Relaxed structures from a DFT study of an adlayer of atomic Si on Si-terminated CoSi2(111)

They can include metastable forms and reference structures, such as a clean host or a free molecule. Learned potentials proposed many of the starting structures, and made any amorphous part.

A slab (Co36Si84), relaxed in rev-vdW-DF2 with the first 54 atoms held:
120
Lattice="11.3475 0 0 -5.6737 9.8272 0 0 0 27.5" pbc="T T F"
Si 0 2.184 6
Si 3.783 2.184 6
Si 7.565 2.184 6
Si -1.891 5.46 6
Si 1.891 5.46 6
Si 5.674 5.46 6
Si -3.782 8.735 6
Si 0 8.735 6
Si 3.783 8.735 6
Co 1.891 1.092 6.772
Co 5.674 1.092 6.772
Co 9.456 1.092 6.772
Co 0 4.368 6.772
Co 3.783 4.368 6.772
Co 7.565 4.368 6.772
Co -1.891 7.643 6.772
Co 1.891 7.643 6.772
Co 5.674 7.643 6.772
Si 0 0 7.544
Si 3.783 0 7.544
Si 7.565 0 7.544
Si -1.891 3.276 7.544
Si 1.891 3.276 7.544
Si 5.674 3.276 7.544
Si -3.783 6.552 7.544
Si 0 6.552 7.544
Si 3.783 6.552 7.544
Si 1.891 1.092 9.088
Si 5.674 1.092 9.088
Si 9.456 1.092 9.088
Si 0 4.368 9.088
Si 3.783 4.368 9.088
Si 7.565 4.368 9.088
Si -1.891 7.643 9.088
Si 1.891 7.643 9.088
Si 5.674 7.643 9.088
Co 0 0 9.861
Co 3.783 0 9.861
Co 7.565 0 9.861
Co -1.891 3.276 9.861
Co 1.891 3.276 9.861
Co 5.674 3.276 9.861
Co -3.783 6.552 9.861
Co 0 6.552 9.861
Co 3.783 6.552 9.861
Si 0 2.184 10.633
Si 3.783 2.184 10.633
Si 7.565 2.184 10.633
Si -1.891 5.46 10.633
Si 1.891 5.46 10.633
Si 5.674 5.46 10.633
Si -3.782 8.735 10.633
Si 0 8.735 10.633
Si 3.783 8.735 10.633
Si 0.025 0.01 12.173
Si 3.803 0 12.174
Si 7.556 0.009 12.177
Si -1.884 3.268 12.181
Si 1.915 3.267 12.18
Si 5.666 3.257 12.182
Si -0.013 6.548 12.182
Si 3.792 6.531 12.169
Si -3.764 6.555 12.186
Co 5.699 5.438 12.948
Co 1.881 5.456 12.93
Co 3.792 8.729 12.902
Co 0.029 2.197 12.953
Co 3.79 2.155 12.989
Co 7.547 2.199 12.975
Co -1.899 5.438 12.967
Co -0.002 8.739 12.967
Co -3.753 8.753 12.957
Si 9.461 1.093 13.636
Si 5.682 7.632 13.648
Si 3.78 4.375 13.683
Si -1.879 7.621 13.734
Si 1.898 7.64 13.684
Si 1.882 1.095 13.778
Si 5.685 1.079 13.783
Si 0.001 4.378 13.756
Si 7.574 4.369 13.797
Si 1.876 5.495 15.226
Si 5.702 5.468 15.239
Si -3.763 8.687 15.228
Si 3.757 8.702 15.163
Si -0.003 2.249 15.252
Si 3.737 2.179 15.265
Si 7.581 2.204 15.27
Si -1.898 5.438 15.275
Si 0.014 8.697 15.272
Co 9.445 1.073 15.909
Co 3.753 4.384 15.987
Co 1.922 7.659 16.026
Co 5.678 7.652 15.953
Co 0.001 4.414 16.102
Co -1.899 7.6 16.088
Co 1.866 1.096 16.244
Co 5.667 1.071 16.186
Co 7.585 4.377 16.243
Si 5.604 9.803 16.451
Si 5.639 3.281 16.601
Si -1.921 9.765 16.618
Si 3.827 6.567 16.741
Si 7.643 0.008 16.771
Si 1.87 3.37 16.79
Si -1.837 3.251 16.875
Si 0.051 6.564 16.911
Si 7.547 6.574 16.875
Si 9.806 1.226 18.226
Si 4.137 4.365 18.277
Si 1.965 7.699 18.313
Si 5.937 7.731 18.297
Si -1.72 7.709 18.416
Si 6.447 1.558 18.451
Si 2.578 1.74 18.498
Si 6.782 4.008 18.598
Si 0.687 0.338 18.667
Si 4.497 0.347 18.805
Si 3.966 6.587 19.271
Si 8.063 0.063 19.367

A slab (Co36Si87), relaxed in rev-vdW-DF2 with the first 54 atoms held:
123
Lattice="11.3475 0 0 -5.6737 9.8272 0 0 0 27.5" pbc="T T F"
Si 0 2.184 6
Si 3.783 2.184 6
Si 7.565 2.184 6
Si -1.891 5.46 6
Si 1.891 5.46 6
Si 5.674 5.46 6
Si -3.782 8.735 6
Si 0 8.735 6
Si 3.783 8.735 6
Co 1.891 1.092 6.772
Co 5.674 1.092 6.772
Co 9.456 1.092 6.772
Co 0 4.368 6.772
Co 3.783 4.368 6.772
Co 7.565 4.368 6.772
Co -1.891 7.643 6.772
Co 1.891 7.643 6.772
Co 5.674 7.643 6.772
Si 0 0 7.544
Si 3.783 0 7.544
Si 7.565 0 7.544
Si -1.891 3.276 7.544
Si 1.891 3.276 7.544
Si 5.674 3.276 7.544
Si -3.783 6.552 7.544
Si 0 6.552 7.544
Si 3.783 6.552 7.544
Si 1.891 1.092 9.088
Si 5.674 1.092 9.088
Si 9.456 1.092 9.088
Si 0 4.368 9.088
Si 3.783 4.368 9.088
Si 7.565 4.368 9.088
Si -1.891 7.643 9.088
Si 1.891 7.643 9.088
Si 5.674 7.643 9.088
Co 0 0 9.861
Co 3.783 0 9.861
Co 7.565 0 9.861
Co -1.891 3.276 9.861
Co 1.891 3.276 9.861
Co 5.674 3.276 9.861
Co -3.783 6.552 9.861
Co 0 6.552 9.861
Co 3.783 6.552 9.861
Si 0 2.184 10.633
Si 3.783 2.184 10.633
Si 7.565 2.184 10.633
Si -1.891 5.46 10.633
Si 1.891 5.46 10.633
Si 5.674 5.46 10.633
Si -3.782 8.735 10.633
Si 0 8.735 10.633
Si 3.783 8.735 10.633
Si 3.799 -0.001 12.188
Si -1.872 3.269 12.181
Si 1.91 3.27 12.179
Si 5.69 3.266 12.181
Si -3.774 6.537 12.188
Si 0.026 6.537 12.188
Si 3.797 6.539 12.179
Si -5.657 9.818 12.177
Si 1.907 9.813 12.181
Co 0.019 2.18 12.931
Co 7.579 2.175 12.931
Co 3.795 8.721 12.931
Co 3.796 2.201 12.956
Co 1.925 5.44 12.959
Co 5.666 5.439 12.956
Co -1.877 5.45 12.959
Co -3.773 8.73 12.955
Co 0.015 8.727 12.959
Si 1.911 1.097 13.71
Si 5.675 1.097 13.712
Si 9.469 1.085 13.703
Si 0.022 4.365 13.719
Si 7.562 4.364 13.712
Si -1.884 7.639 13.724
Si 1.904 7.626 13.719
Si 5.679 7.624 13.71
Si 3.791 4.363 13.808
Si 0.019 2.184 15.224
Si 7.569 2.182 15.219
Si 3.792 8.719 15.224
Si 3.793 2.213 15.267
Si 1.929 5.438 15.265
Si 5.654 5.436 15.267
Si -1.879 5.451 15.257
Si -3.77 8.728 15.255
Si 0.014 8.729 15.257
Co 1.892 1.105 16.025
Co 5.689 1.108 16.032
Co 9.463 1.088 16.031
Co 0.023 4.347 16.04
Co 7.559 4.346 16.032
Co 1.92 7.634 16.04
Co 5.662 7.636 16.025
Co -1.881 7.638 16.07
Co 3.788 4.364 16.243
Si -5.66 9.82 16.749
Si 3.786 0.003 16.771
Si -1.885 3.278 16.757
Si 0.012 6.544 16.784
Si 7.565 6.547 16.771
Si 1.893 9.821 16.757
Si 5.697 3.262 17.045
Si 1.882 3.254 17.055
Si 3.797 6.571 17.055
Si 1.881 1.076 18.311
Si 5.703 1.072 18.313
Si 9.468 1.085 18.332
Si -0.013 4.351 18.318
Si 7.597 4.353 18.313
Si 1.899 7.663 18.318
Si 5.682 7.66 18.311
Si -1.875 7.634 18.398
Si 3.791 4.363 18.525
Si 7.599 0.011 19.393
Si 11.334 0.008 19.384
Si 3.792 0.081 19.394
Si 9.464 3.241 19.393
Si 0.082 6.504 19.403
Si 7.499 6.503 19.394

A slab (Co36Si87), relaxed in rev-vdW-DF2 with the first 54 atoms held:
123
Lattice="11.3475 0 0 -5.6737 9.8272 0 0 0 27.5" pbc="T T F"
Si 0 2.184 6
Si 3.783 2.184 6
Si 7.565 2.184 6
Si -1.891 5.46 6
Si 1.891 5.46 6
Si 5.674 5.46 6
Si -3.782 8.735 6
Si 0 8.735 6
Si 3.783 8.735 6
Co 1.891 1.092 6.772
Co 5.674 1.092 6.772
Co 9.456 1.092 6.772
Co 0 4.368 6.772
Co 3.783 4.368 6.772
Co 7.565 4.368 6.772
Co -1.891 7.643 6.772
Co 1.891 7.643 6.772
Co 5.674 7.643 6.772
Si 0 0 7.544
Si 3.783 0 7.544
Si 7.565 0 7.544
Si -1.891 3.276 7.544
Si 1.891 3.276 7.544
Si 5.674 3.276 7.544
Si -3.783 6.552 7.544
Si 0 6.552 7.544
Si 3.783 6.552 7.544
Si 1.891 1.092 9.088
Si 5.674 1.092 9.088
Si 9.456 1.092 9.088
Si 0 4.368 9.088
Si 3.783 4.368 9.088
Si 7.565 4.368 9.088
Si -1.891 7.643 9.088
Si 1.891 7.643 9.088
Si 5.674 7.643 9.088
Co 0 0 9.861
Co 3.783 0 9.861
Co 7.565 0 9.861
Co -1.891 3.276 9.861
Co 1.891 3.276 9.861
Co 5.674 3.276 9.861
Co -3.783 6.552 9.861
Co 0 6.552 9.861
Co 3.783 6.552 9.861
Si 0 2.184 10.633
Si 3.783 2.184 10.633
Si 7.565 2.184 10.633
Si -1.891 5.46 10.633
Si 1.891 5.46 10.633
Si 5.674 5.46 10.633
Si -3.782 8.735 10.633
Si 0 8.735 10.633
Si 3.783 8.735 10.633
Si 7.593 0.001 12.186
Si -1.863 3.261 12.178
Si 1.908 3.265 12.176
Si 5.705 3.269 12.18
Si -3.761 6.535 12.182
Si -0.01 6.522 12.184
Si 3.819 6.537 12.187
Si -5.65 9.81 12.178
Si -1.871 9.806 12.173
Co 0.021 2.168 12.938
Co 3.804 2.172 12.922
Co 1.895 5.46 12.938
Co -3.763 8.717 12.936
Co 0.019 8.709 12.941
Co 7.591 2.206 12.973
Co -1.914 5.423 12.988
Co 5.721 5.438 12.974
Co 3.806 8.727 12.958
Si 1.9 1.074 13.695
Si 5.696 1.078 13.668
Si 9.471 1.09 13.714
Si 0 4.358 13.711
Si 3.791 4.368 13.669
Si -1.883 7.62 13.711
Si 1.911 7.638 13.72
Si 5.695 7.631 13.715
Si 7.573 4.357 13.853
Si 0.01 2.189 15.24
Si 3.774 2.157 15.199
Si 1.886 5.468 15.24
Si -3.755 8.704 15.242
Si 0.025 8.697 15.243
Si 7.607 2.196 15.282
Si -1.927 5.419 15.32
Si 5.72 5.459 15.279
Si 3.811 8.729 15.259
Co 1.903 1.078 16.029
Co 5.681 1.057 15.964
Co 9.49 1.097 16.038
Co 0.006 4.35 16.031
Co 3.768 4.364 15.964
Co -1.883 7.63 16.028
Co 5.712 7.64 16.04
Co 1.923 7.643 16.067
Co 7.572 4.354 16.352
Si 5.619 3.228 16.582
Si 3.822 0.002 16.739
Si 1.926 3.283 16.744
Si 7.582 0.011 16.767
Si 3.814 6.541 16.771
Si 0.024 6.551 16.776
Si -5.655 9.821 16.767
Si -1.855 3.275 17.036
Si -3.748 6.562 17.03
Si 2.005 1.14 18.339
Si 9.579 1.12 18.335
Si 5.818 1.251 18.3
Si 0.093 4.351 18.319
Si 4.009 4.388 18.299
Si -1.846 7.707 18.318
Si 5.777 7.714 18.335
Si 1.961 7.664 18.393
Si 6.435 3.701 18.773
Si 3.929 0.101 19.327
Si 2.066 3.33 19.328
Si 0.145 0.069 19.384
Si 7.659 0.096 19.359
Si -0.012 6.529 19.366
Si 3.926 6.565 19.359

A slab (Co36Si87), relaxed in rev-vdW-DF2 with the first 54 atoms held:
123
Lattice="11.3475 0 0 -5.6737 9.8272 0 0 0 27.5" pbc="T T F"
Si 0 2.184 6
Si 3.783 2.184 6
Si 7.565 2.184 6
Si -1.891 5.46 6
Si 1.891 5.46 6
Si 5.674 5.46 6
Si -3.782 8.735 6
Si 0 8.735 6
Si 3.783 8.735 6
Co 1.891 1.092 6.772
Co 5.674 1.092 6.772
Co 9.456 1.092 6.772
Co 0 4.368 6.772
Co 3.783 4.368 6.772
Co 7.565 4.368 6.772
Co -1.891 7.643 6.772
Co 1.891 7.643 6.772
Co 5.674 7.643 6.772
Si 0 0 7.544
Si 3.783 0 7.544
Si 7.565 0 7.544
Si -1.891 3.276 7.544
Si 1.891 3.276 7.544
Si 5.674 3.276 7.544
Si -3.783 6.552 7.544
Si 0 6.552 7.544
Si 3.783 6.552 7.544
Si 1.891 1.092 9.088
Si 5.674 1.092 9.088
Si 9.456 1.092 9.088
Si 0 4.368 9.088
Si 3.783 4.368 9.088
Si 7.565 4.368 9.088
Si -1.891 7.643 9.088
Si 1.891 7.643 9.088
Si 5.674 7.643 9.088
Co 0 0 9.861
Co 3.783 0 9.861
Co 7.565 0 9.861
Co -1.891 3.276 9.861
Co 1.891 3.276 9.861
Co 5.674 3.276 9.861
Co -3.783 6.552 9.861
Co 0 6.552 9.861
Co 3.783 6.552 9.861
Si 0 2.184 10.633
Si 3.783 2.184 10.633
Si 7.565 2.184 10.633
Si -1.891 5.46 10.633
Si 1.891 5.46 10.633
Si 5.674 5.46 10.633
Si -3.782 8.735 10.633
Si 0 8.735 10.633
Si 3.783 8.735 10.633
Si 7.581 0.026 12.186
Si -1.871 3.264 12.177
Si 1.91 3.267 12.172
Si 5.697 3.264 12.174
Si -3.761 6.537 12.174
Si -0.015 6.524 12.186
Si 3.812 6.535 12.185
Si -5.656 9.816 12.172
Si -1.867 9.813 12.178
Co 0.019 2.173 12.934
Co 3.805 2.18 12.94
Co 1.89 5.455 12.928
Co -3.767 8.718 12.94
Co 0.03 8.718 12.946
Co 3.786 8.738 12.928
Co 7.58 2.222 13.008
Co -1.917 5.427 13.008
Co 5.717 5.435 12.974
Si 1.902 1.086 13.697
Si 5.689 1.077 13.704
Si 9.471 1.089 13.716
Si 0.01 4.356 13.716
Si 3.779 4.374 13.684
Si -1.87 7.638 13.703
Si 1.915 7.629 13.713
Si 5.667 7.643 13.684
Si 7.565 4.367 13.83
Si 0.014 2.176 15.236
Si 3.774 2.159 15.219
Si 1.882 5.453 15.228
Si 0.04 8.712 15.249
Si 3.784 8.747 15.229
Si -3.765 8.756 15.218
Si 7.616 2.236 15.325
Si -1.911 5.389 15.325
Si 5.696 5.447 15.263
Co 1.908 1.082 16.042
Co 5.702 1.075 16.02
Co 9.487 1.113 16.037
Co -0.003 4.33 16.037
Co 3.765 4.402 15.991
Co -1.863 7.628 16.02
Co 1.935 7.618 16.043
Co 5.636 7.641 15.991
Si 5.595 3.241 16.593
Co 7.578 4.36 16.567
Si -3.792 6.637 16.594
Si 1.928 3.271 16.754
Si 0.031 6.531 16.773
Si -5.651 9.797 16.754
Si -1.853 9.805 16.752
Si 1.925 9.81 16.773
Si -1.83 3.241 17.105
Si 3.828 6.525 17.097
Si 9.6 1.032 18.334
Si 0.122 4.273 18.334
Si 3.992 4.313 18.3
Si 5.827 7.487 18.3
Si 1.954 7.607 18.331
Si 2.012 1.022 18.354
Si 5.835 1.11 18.36
Si -1.827 7.495 18.36
Si 6.331 3.603 18.827
Si 7.612 5.808 18.825
Si 2.066 3.224 19.344
Si -5.541 9.7 19.343
Si -1.753 9.748 19.324
Si 0.106 6.431 19.382
Si 2.049 9.795 19.382

A slab (Co36Si91), relaxed in rev-vdW-DF2 with the first 54 atoms held:
127
Lattice="11.3475 0 0 -5.6737 9.8272 0 0 0 27.5" pbc="T T F"
Si 0 2.184 6
Si 3.783 2.184 6
Si 7.565 2.184 6
Si -1.891 5.46 6
Si 1.891 5.46 6
Si 5.674 5.46 6
Si -3.782 8.735 6
Si 0 8.735 6
Si 3.783 8.735 6
Co 1.891 1.092 6.772
Co 5.674 1.092 6.772
Co 9.456 1.092 6.772
Co 0 4.368 6.772
Co 3.783 4.368 6.772
Co 7.565 4.368 6.772
Co -1.891 7.643 6.772
Co 1.891 7.643 6.772
Co 5.674 7.643 6.772
Si 0 0 7.544
Si 3.783 0 7.544
Si 7.565 0 7.544
Si -1.891 3.276 7.544
Si 1.891 3.276 7.544
Si 5.674 3.276 7.544
Si -3.783 6.552 7.544
Si 0 6.552 7.544
Si 3.783 6.552 7.544
Si 1.891 1.092 9.088
Si 5.674 1.092 9.088
Si 9.456 1.092 9.088
Si 0 4.368 9.088
Si 3.783 4.368 9.088
Si 7.565 4.368 9.088
Si -1.891 7.643 9.088
Si 1.891 7.643 9.088
Si 5.674 7.643 9.088
Co 0 0 9.861
Co 3.783 0 9.861
Co 7.565 0 9.861
Co -1.891 3.276 9.861
Co 1.891 3.276 9.861
Co 5.674 3.276 9.861
Co -3.783 6.552 9.861
Co 0 6.552 9.861
Co 3.783 6.552 9.861
Si 0 2.184 10.633
Si 3.783 2.184 10.633
Si 7.565 2.184 10.633
Si -1.891 5.46 10.633
Si 1.891 5.46 10.633
Si 5.674 5.46 10.633
Si -3.782 8.735 10.633
Si 0 8.735 10.633
Si 3.783 8.735 10.633
Si -1.882 3.27 12.185
Si 1.927 3.272 12.187
Si 5.696 3.266 12.183
Si -3.763 6.537 12.183
Si 0.023 6.53 12.176
Si 3.807 6.537 12.182
Si -5.652 9.798 12.187
Si -1.877 9.819 12.177
Si 1.921 9.818 12.176
Co 0.023 2.171 12.908
Co 5.693 5.448 12.946
Co 0.021 8.723 12.893
Co 3.814 2.166 12.967
Co 7.574 2.165 12.967
Co -1.87 5.461 12.967
Co 1.913 5.46 12.967
Co -3.752 8.717 12.967
Co 3.792 8.716 12.967
Si 1.902 1.085 13.698
Si 5.69 1.089 13.739
Si 9.482 1.087 13.694
Si 0.017 4.348 13.695
Si 3.804 4.36 13.716
Si 7.577 4.361 13.714
Si -1.881 7.63 13.739
Si 1.913 7.63 13.739
Si 5.691 7.629 13.716
Si 0.01 8.729 15.063
Si 0.014 2.176 15.189
Si 5.686 5.452 15.249
Si 3.807 2.172 15.264
Si 7.562 2.172 15.262
Si -1.883 5.467 15.262
Si 1.906 5.465 15.262
Si -3.761 8.72 15.264
Si 3.785 8.72 15.262
Co 1.852 1.114 16.035
Co 9.52 1.118 16.028
Co 0.009 4.3 16.028
Co 3.797 4.362 16.064
Co 7.573 4.362 16.06
Co 5.686 7.633 16.064
Co 5.683 0.996 16.175
Co -1.804 7.683 16.174
Co 1.827 7.68 16.172
Si 3.626 0.09 16.816
Si 7.748 0.091 16.807
Si -1.887 3.273 16.769
Si 1.904 3.273 16.771
Si 5.686 3.253 16.808
Si 0.012 6.348 16.807
Si -3.757 6.552 16.808
Si 3.778 6.554 16.806
Si -5.665 9.817 16.771
Si 0.017 8.727 17.472
Si 1.824 1.131 18.387
Si 9.527 1.14 18.38
Si -0.006 4.282 18.381
Si 3.778 4.365 18.375
Si 7.571 4.364 18.374
Si 5.674 7.648 18.376
Si 5.662 1.154 18.586
Si -1.949 7.623 18.585
Si 1.939 7.615 18.59
Si 7.662 0.066 19.444
Si -0.009 6.433 19.444
Si 3.68 0.059 19.468
Si 1.902 3.285 19.455
Si 9.446 3.281 19.461
Si 5.679 3.377 19.489
Si 3.865 6.504 19.489
Si 7.481 6.497 19.488
Si 5.671 9.813 19.455

A slab (Co36Si91), relaxed in rev-vdW-DF2 with the first 54 atoms held:
127
Lattice="11.3475 0 0 -5.6737 9.8272 0 0 0 27.5" pbc="T T F"
Si 0 2.184 6
Si 3.783 2.184 6
Si 7.565 2.184 6
Si -1.891 5.46 6
Si 1.891 5.46 6
Si 5.674 5.46 6
Si -3.782 8.735 6
Si 0 8.735 6
Si 3.783 8.735 6
Co 1.891 1.092 6.772
Co 5.674 1.092 6.772
Co 9.456 1.092 6.772
Co 0 4.368 6.772
Co 3.783 4.368 6.772
Co 7.565 4.368 6.772
Co -1.891 7.643 6.772
Co 1.891 7.643 6.772
Co 5.674 7.643 6.772
Si 0 0 7.544
Si 3.783 0 7.544
Si 7.565 0 7.544
Si -1.891 3.276 7.544
Si 1.891 3.276 7.544
Si 5.674 3.276 7.544
Si -3.783 6.552 7.544
Si 0 6.552 7.544
Si 3.783 6.552 7.544
Si 1.891 1.092 9.088
Si 5.674 1.092 9.088
Si 9.456 1.092 9.088
Si 0 4.368 9.088
Si 3.783 4.368 9.088
Si 7.565 4.368 9.088
Si -1.891 7.643 9.088
Si 1.891 7.643 9.088
Si 5.674 7.643 9.088
Co 0 0 9.861
Co 3.783 0 9.861
Co 7.565 0 9.861
Co -1.891 3.276 9.861
Co 1.891 3.276 9.861
Co 5.674 3.276 9.861
Co -3.783 6.552 9.861
Co 0 6.552 9.861
Co 3.783 6.552 9.861
Si 0 2.184 10.633
Si 3.783 2.184 10.633
Si 7.565 2.184 10.633
Si -1.891 5.46 10.633
Si 1.891 5.46 10.633
Si 5.674 5.46 10.633
Si -3.782 8.735 10.633
Si 0 8.735 10.633
Si 3.783 8.735 10.633
Si -1.859 3.266 12.176
Si 1.917 3.277 12.186
Si 5.691 3.264 12.175
Si -3.758 6.534 12.183
Si 0.038 6.528 12.187
Si 3.793 6.526 12.186
Si -5.652 9.813 12.183
Si -1.865 9.813 12.183
Si 1.915 9.802 12.176
Co 0.031 2.181 12.947
Co 3.797 2.18 12.947
Co 7.588 2.169 12.919
Co -1.855 5.447 12.946
Co 5.682 5.446 12.947
Co -3.761 8.721 12.946
Co 0.027 8.708 12.946
Co 3.798 8.707 12.947
Co 1.911 5.446 13.008
Si 1.909 1.081 13.706
Si 5.689 1.078 13.668
Si 9.477 1.078 13.666
Si 7.583 4.359 13.667
Si -1.872 7.631 13.706
Si 5.69 7.631 13.707
Si 0.016 4.356 13.756
Si 3.799 4.356 13.756
Si 1.908 7.633 13.757
Si 0.035 2.182 15.237
Si 3.775 2.18 15.237
Si 7.579 2.174 15.191
Si -1.861 5.466 15.236
Si 5.671 5.465 15.237
Si -3.769 8.725 15.237
Si 0.008 8.704 15.237
Si 3.8 8.704 15.238
Si 1.904 5.45 15.319
Co 5.681 1.078 15.993
Co 9.476 1.079 15.991
Co 7.579 4.367 15.991
Co 1.904 1.086 16.061
Co -1.876 7.633 16.061
Co 5.683 7.633 16.061
Co -0.01 4.344 16.16
Co 3.818 4.345 16.159
Co 1.904 7.661 16.162
Si 7.577 0.033 16.675
Si 5.722 3.247 16.667
Si 9.432 3.247 16.672
Si -3.771 6.548 16.738
Si -5.659 9.816 16.738
Si -1.885 9.815 16.738
Si 1.903 3.254 16.832
Si -0.001 6.549 16.831
Si 3.804 6.548 16.831
Si 5.632 1.053 18.262
Si 9.502 1.056 18.258
Si 7.569 4.407 18.26
Si 1.893 1.08 18.382
Si -1.888 7.63 18.383
Si 5.677 7.632 18.382
Si 0.019 4.363 18.499
Si 3.779 4.36 18.499
Si 1.897 7.612 18.499
Si 7.565 0.085 19.328
Si 5.773 3.205 19.331
Si 9.374 3.215 19.328
Si 7.568 6.531 19.413
Si -1.883 9.815 19.412
Si 5.667 9.82 19.415
Si 1.897 3.228 19.486
Si -0.025 6.555 19.487
Si 3.817 6.553 19.488
Si 7.584 2.163 20.77

A slab (Co36Si91), relaxed in rev-vdW-DF2 with the first 54 atoms held:
127
Lattice="11.3475 0 0 -5.6737 9.8272 0 0 0 27.5" pbc="T T F"
Si 0 2.184 6
Si 3.783 2.184 6
Si 7.565 2.184 6
Si -1.891 5.46 6
Si 1.891 5.46 6
Si 5.674 5.46 6
Si -3.782 8.735 6
Si 0 8.735 6
Si 3.783 8.735 6
Co 1.891 1.092 6.772
Co 5.674 1.092 6.772
Co 9.456 1.092 6.772
Co 0 4.368 6.772
Co 3.783 4.368 6.772
Co 7.565 4.368 6.772
Co -1.891 7.643 6.772
Co 1.891 7.643 6.772
Co 5.674 7.643 6.772
Si 0 0 7.544
Si 3.783 0 7.544
Si 7.565 0 7.544
Si -1.891 3.276 7.544
Si 1.891 3.276 7.544
Si 5.674 3.276 7.544
Si -3.783 6.552 7.544
Si 0 6.552 7.544
Si 3.783 6.552 7.544
Si 1.891 1.092 9.088
Si 5.674 1.092 9.088
Si 9.456 1.092 9.088
Si 0 4.368 9.088
Si 3.783 4.368 9.088
Si 7.565 4.368 9.088
Si -1.891 7.643 9.088
Si 1.891 7.643 9.088
Si 5.674 7.643 9.088
Co 0 0 9.861
Co 3.783 0 9.861
Co 7.565 0 9.861
Co -1.891 3.276 9.861
Co 1.891 3.276 9.861
Co 5.674 3.276 9.861
Co -3.783 6.552 9.861
Co 0 6.552 9.861
Co 3.783 6.552 9.861
Si 0 2.184 10.633
Si 3.783 2.184 10.633
Si 7.565 2.184 10.633
Si -1.891 5.46 10.633
Si 1.891 5.46 10.633
Si 5.674 5.46 10.633
Si -3.782 8.735 10.633
Si 0 8.735 10.633
Si 3.783 8.735 10.633
Si -1.872 3.261 12.183
Si 1.914 3.255 12.176
Si 5.698 3.262 12.182
Si -3.761 6.523 12.186
Si 0.015 6.543 12.177
Si 3.812 6.542 12.176
Si -5.664 9.821 12.185
Si -1.855 9.824 12.187
Si 1.913 9.818 12.183
Co 7.584 2.172 12.946
Co 1.912 5.447 12.894
Co -3.759 8.723 12.909
Co 0.021 2.185 12.967
Co 3.804 2.185 12.967
Co -1.861 5.442 12.967
Co 5.683 5.441 12.966
Co 0.031 8.718 12.968
Co 3.791 8.716 12.967
Si 1.909 1.073 13.695
Si 5.695 1.084 13.716
Si 9.468 1.085 13.714
Si 0.01 4.355 13.738
Si 3.804 4.355 13.74
Si 7.582 4.353 13.716
Si -1.88 7.637 13.698
Si 1.907 7.64 13.741
Si 5.7 7.638 13.694
Si 1.9 5.452 15.064
Si 7.577 2.177 15.249
Si -3.768 8.729 15.189
Si 0.008 2.191 15.262
Si 3.797 2.19 15.263
Si -1.87 5.444 15.263
Si 5.676 5.444 15.261
Si 0.025 8.724 15.264
Si 3.78 8.724 15.262
Co 1.901 1.026 16.028
Co -1.929 7.666 16.034
Co 5.738 7.67 16.026
Co 5.689 1.086 16.064
Co 9.464 1.086 16.06
Co 7.577 4.357 16.064
Co 0.086 4.407 16.172
Co 3.718 4.404 16.173
Co 1.9 7.547 16.178
Si 1.902 3.075 16.809
Si -1.867 3.276 16.806
Si 5.669 3.278 16.807
Si -3.773 6.542 16.77
Si -0.157 6.639 16.816
Si 3.967 6.643 16.803
Si -5.668 9.825 16.769
Si -1.879 9.825 16.77
Si 1.903 9.805 16.809
Si 1.912 5.457 17.474
Si 1.884 1.005 18.382
Si 5.669 1.089 18.376
Si 9.463 1.09 18.374
Si 7.567 4.372 18.376
Si -1.958 7.681 18.387
Si 5.743 7.69 18.379
Si -0.054 4.349 18.579
Si 3.83 4.334 18.592
Si 1.876 7.712 18.591
Si 1.881 3.155 19.445
Si 3.877 6.616 19.441
Si 3.794 0.008 19.455
Si 11.336 0.003 19.461
Si 7.571 0.107 19.492
Si 5.758 3.228 19.49
Si 9.376 3.223 19.487
Si 7.561 6.537 19.454
Si -0.102 6.61 19.471
